Relaxed structures from a DFT study of a regular O atom near the interface of amorphous HfO2 on amorphous In2O3

They can include metastable forms and reference structures, such as a clean host or a free molecule. Learned potentials proposed many of the starting structures, and made any amorphous part.

A reaction's end (HHf40In52O158, charge +1), relaxed in HSE06:
251
Lattice="11 0 0 0 11 0 0 0 26.2338" pbc="T T T"
O 10.867 9.514 0.023
Hf 7.711 8.135 0.241
Hf 5.628 5.477 0.348
O 9.519 7.185 0.304
O 5.774 9.456 0.321
O 10.976 4.565 0.431
In 1.811 5.668 0.514
O 3.916 6.424 0.499
In 9.806 0.241 0.643
O 1.03 0.86 0.583
O 7.708 0.886 0.753
O 2.694 3.678 1
O 2.725 9.711 1.108
In 4.185 8.285 1.33
In 5.701 0.346 1.415
In 0.743 2.907 1.428
O 3.759 1.29 1.617
O 6.575 7.082 1.615
O 8.649 9.371 1.679
O 9.892 1.974 1.921
In 10.753 8.31 1.88
In 7.918 2.843 2.036
O 1.544 7.206 2.036
O 5.558 4.611 2.136
In 2.094 0.167 2.456
O 6.088 2.026 2.639
In 4.184 3.08 2.705
O 0.983 4.745 2.933
O 0.24 10.118 3.069
O 8.211 4.659 3.172
O 1.334 1.952 3.309
O 4.27 7.533 3.329
O 5.655 10.216 3.28
In 6.44 5.99 3.448
In 7.516 9.248 3.355
In 10.141 5.341 3.615
In 2.372 6.423 3.749
O 10.048 7.431 3.72
In 10.274 1.46 3.957
O 8.237 1.963 4.071
O 3.468 4.527 4.175
O 7.188 7.609 4.462
O 2.7 10.545 4.503
In 6.336 0.968 4.562
O 4.343 2.039 4.649
In 1.552 3.608 4.671
O 10.393 3.44 4.805
In 4.261 9.053 4.811
In 0.815 9.562 5.024
O 7.907 10.439 4.985
O 2.27 8.012 5.234
In 8.196 3.68 5.311
O 6.341 5.071 5.399
O 1.269 5.575 5.601
In 8.952 7.528 5.615
O 10.728 0.437 5.683
O 9.205 5.505 5.703
In 4.762 3.743 5.818
In 3.21 0.878 6.102
O 6.695 2.46 6.183
O 5.134 10.756 6.16
O 1.834 2.517 6.406
O 10.386 8.858 6.454
O 4.672 7.955 6.601
In 9.029 10.526 6.676
In 2.614 6.707 6.934
In 10.738 4.913 6.995
O 4.15 5.227 7.239
In 6.013 6.343 7.155
O 7.614 7.849 7.198
In 0.365 1.54 7.524
O 4.213 2.356 7.458
O 9.768 3.055 7.506
O 1.912 10.885 7.585
In 5.995 1.318 7.752
In 5.777 9.309 7.865
O 7.435 10.755 8.079
O 1.507 4.905 8.187
O 10.16 0.046 8.4
O 10.113 6.372 8.386
O 1.703 7.654 8.506
In 2.984 3.587 8.572
O 7.292 5.114 8.561
In 0.395 9.243 8.574
O 4.732 10.917 8.93
In 8.295 7.113 9.08
O 5.955 7.619 9.113
In 8.618 3.278 9.212
O 1.512 2.122 9.381
O 6.639 2.359 9.488
In 2.693 0.28 9.551
In 0.787 6.079 9.699
O 9.588 8.826 9.717
In 8.652 10.728 10.03
O 10.304 4.334 10.121
In 6.081 4.487 10.149
O 4.105 4.151 10.176
O 1.433 9.889 10.379
O 9.323 1.732 10.594
In 5.633 0.788 10.714
H 9.704 4.583 10.845
O 6.67 9.968 10.811
In 0.439 2.769 11.121
O 3.68 1.051 11.236
O 7.899 4.225 11.238
O 7.957 7.22 11.179
In 5.682 7.939 11.169
O 3.567 7.374 11.293
O 1.673 4.704 11.421
O 0.468 7.109 11.429
O 5.765 5.842 11.737
In 9.692 8.226 11.81
In 3.671 5.364 11.938
In 1.985 8.571 11.884
O 8.921 10.204 12.177
O 6.668 1.239 12.408
In 8.3 2.538 12.383
O 1.161 1.71 12.795
O 10.253 3.644 12.772
In 7.693 5.788 12.756
In 0.318 5.438 12.929
In 3.209 2.097 12.951
O 4.405 3.708 13.123
O 5.801 8.664 13.173
O 0.174 8.994 13.249
In 7.01 10.32 13.154
O 9.555 6.699 13.386
O 3.083 9.076 13.559
In 10.14 10.718 13.786
O 9.282 1.592 13.982
O 7.204 3.519 14.07
O 4.059 6.075 14.2
O 1.493 4.079 14.282
O 3.714 0.948 14.569
Hf 0.173 2.628 14.571
O 6.82 6.011 14.601
O 0.965 6.538 14.574
Hf 4.491 8.104 14.746
Hf 5.408 4.361 14.793
In 2.22 10.438 14.816
O 8.935 9.283 14.892
Hf 10.515 7.839 15.046
O 6.947 0.343 15.109
O 0.506 0.542 15.126
Hf 2.469 5.506 15.528
Hf 7.942 2.28 15.56
O 9.686 3.656 15.597
O 1.077 8.881 15.758
O 3.603 3.866 15.918
O 6.129 8.39 15.857
O 3.824 9.774 16.083
Hf 4.934 0.645 16.199
O 5.912 2.635 16.199
O 9.315 6.532 16.254
O 3.294 7.242 16.307
Hf 7.191 6.878 16.448
O 9.145 0.97 16.556
O 0.922 2.444 16.561
Hf 8.16 10.186 16.61
O 5.711 5.401 16.684
Hf 9.412 4.728 17.259
O 10.158 9.813 17.258
O 8.016 3.28 17.427
O 1.728 5.086 17.356
Hf 2.262 8.593 17.378
Hf 0.076 0.751 17.457
O 6.242 10.71 17.451
O 3.692 1.225 17.62
Hf 2.556 3.133 17.637
O 7.972 8.418 17.721
O 1.636 10.493 17.857
Hf 6.233 4.039 17.99
O 0.649 7.526 18.117
O 7.666 5.653 18.227
O 4.394 3.496 18.546
O 10.606 4.462 18.774
Hf 9.988 8.646 18.9
O 8.351 10.493 18.886
O 1.493 1.703 18.957
O 10.075 1.574 19.076
O 3.2 9.074 19.188
Hf 6.521 9.722 19.154
Hf 1.194 5.848 19.347
O 5.853 7.858 19.349
Hf 2.932 0.193 19.379
O 2.119 3.921 19.624
O 3.12 6.304 19.567
O 9.01 7.24 19.949
O 4.964 10.791 19.914
Hf 0.231 2.954 20.14
O 6.138 4.492 20.07
Hf 7.141 6.422 20.219
O 10.473 9.96 20.31
Hf 8.916 0.637 20.471
Hf 4.085 3.699 20.517
Hf 4.01 7.696 20.498
O 0.446 7.491 20.598
O 7.194 1.834 20.653
O 3.662 1.74 20.803
O 7.13 10.256 21.116
O 0.277 4.945 21.164
O 1.932 10.769 21.213
O 8.42 5.158 21.309
O 9.586 2.505 21.373
O 5.468 6.689 21.483
Hf 5.618 0.811 21.568
Hf 9.885 6.561 21.848
Hf 0.841 9.125 21.753
Hf 7.431 3.529 21.87
O 1.089 2.496 21.996
O 3.187 4.733 21.979
O 2.764 8.101 22.023
O 7.786 7.6 22.051
O 5.36 2.892 22.163
O 9.29 0.146 22.42
O 10.001 8.538 22.66
Hf 2.471 1.098 22.816
O 4.25 10.956 22.753
Hf 8.029 9.571 22.913
Hf 1.314 4.47 22.997
O 0.697 6.501 23.139
O 6.432 4.827 23.204
Hf 10.224 1.801 23.305
Hf 6.41 6.851 23.376
O 6.766 0.357 23.564
O 8.203 2.816 23.553
Hf 4.418 4.415 23.624
O 6.135 8.876 23.662
O 0.814 0.61 23.82
O 2.996 2.838 23.824
O 1.138 9.054 23.836
O 9.299 6.267 23.936
O 4.499 6.467 23.919
O 10.77 3.665 24.007
Hf 2.585 7.331 23.994
O 2.476 5.237 24.506
Hf 5.001 10.328 24.562
Hf 10.455 7.887 24.701
O 8.568 9.014 24.821
O 3.131 0.47 24.879
O 3.486 8.94 24.935
O 9.355 1.155 25.051
Hf 7.42 1.774 25.117
In 9.418 4.714 25.323
O 6.868 6.591 25.386
O 4.986 3.893 25.509
Hf 1.748 10.152 25.544
O 5.472 1.131 25.626
O 1.244 7.339 25.595
In 3.553 2.267 25.889
O 7.829 3.633 26.226
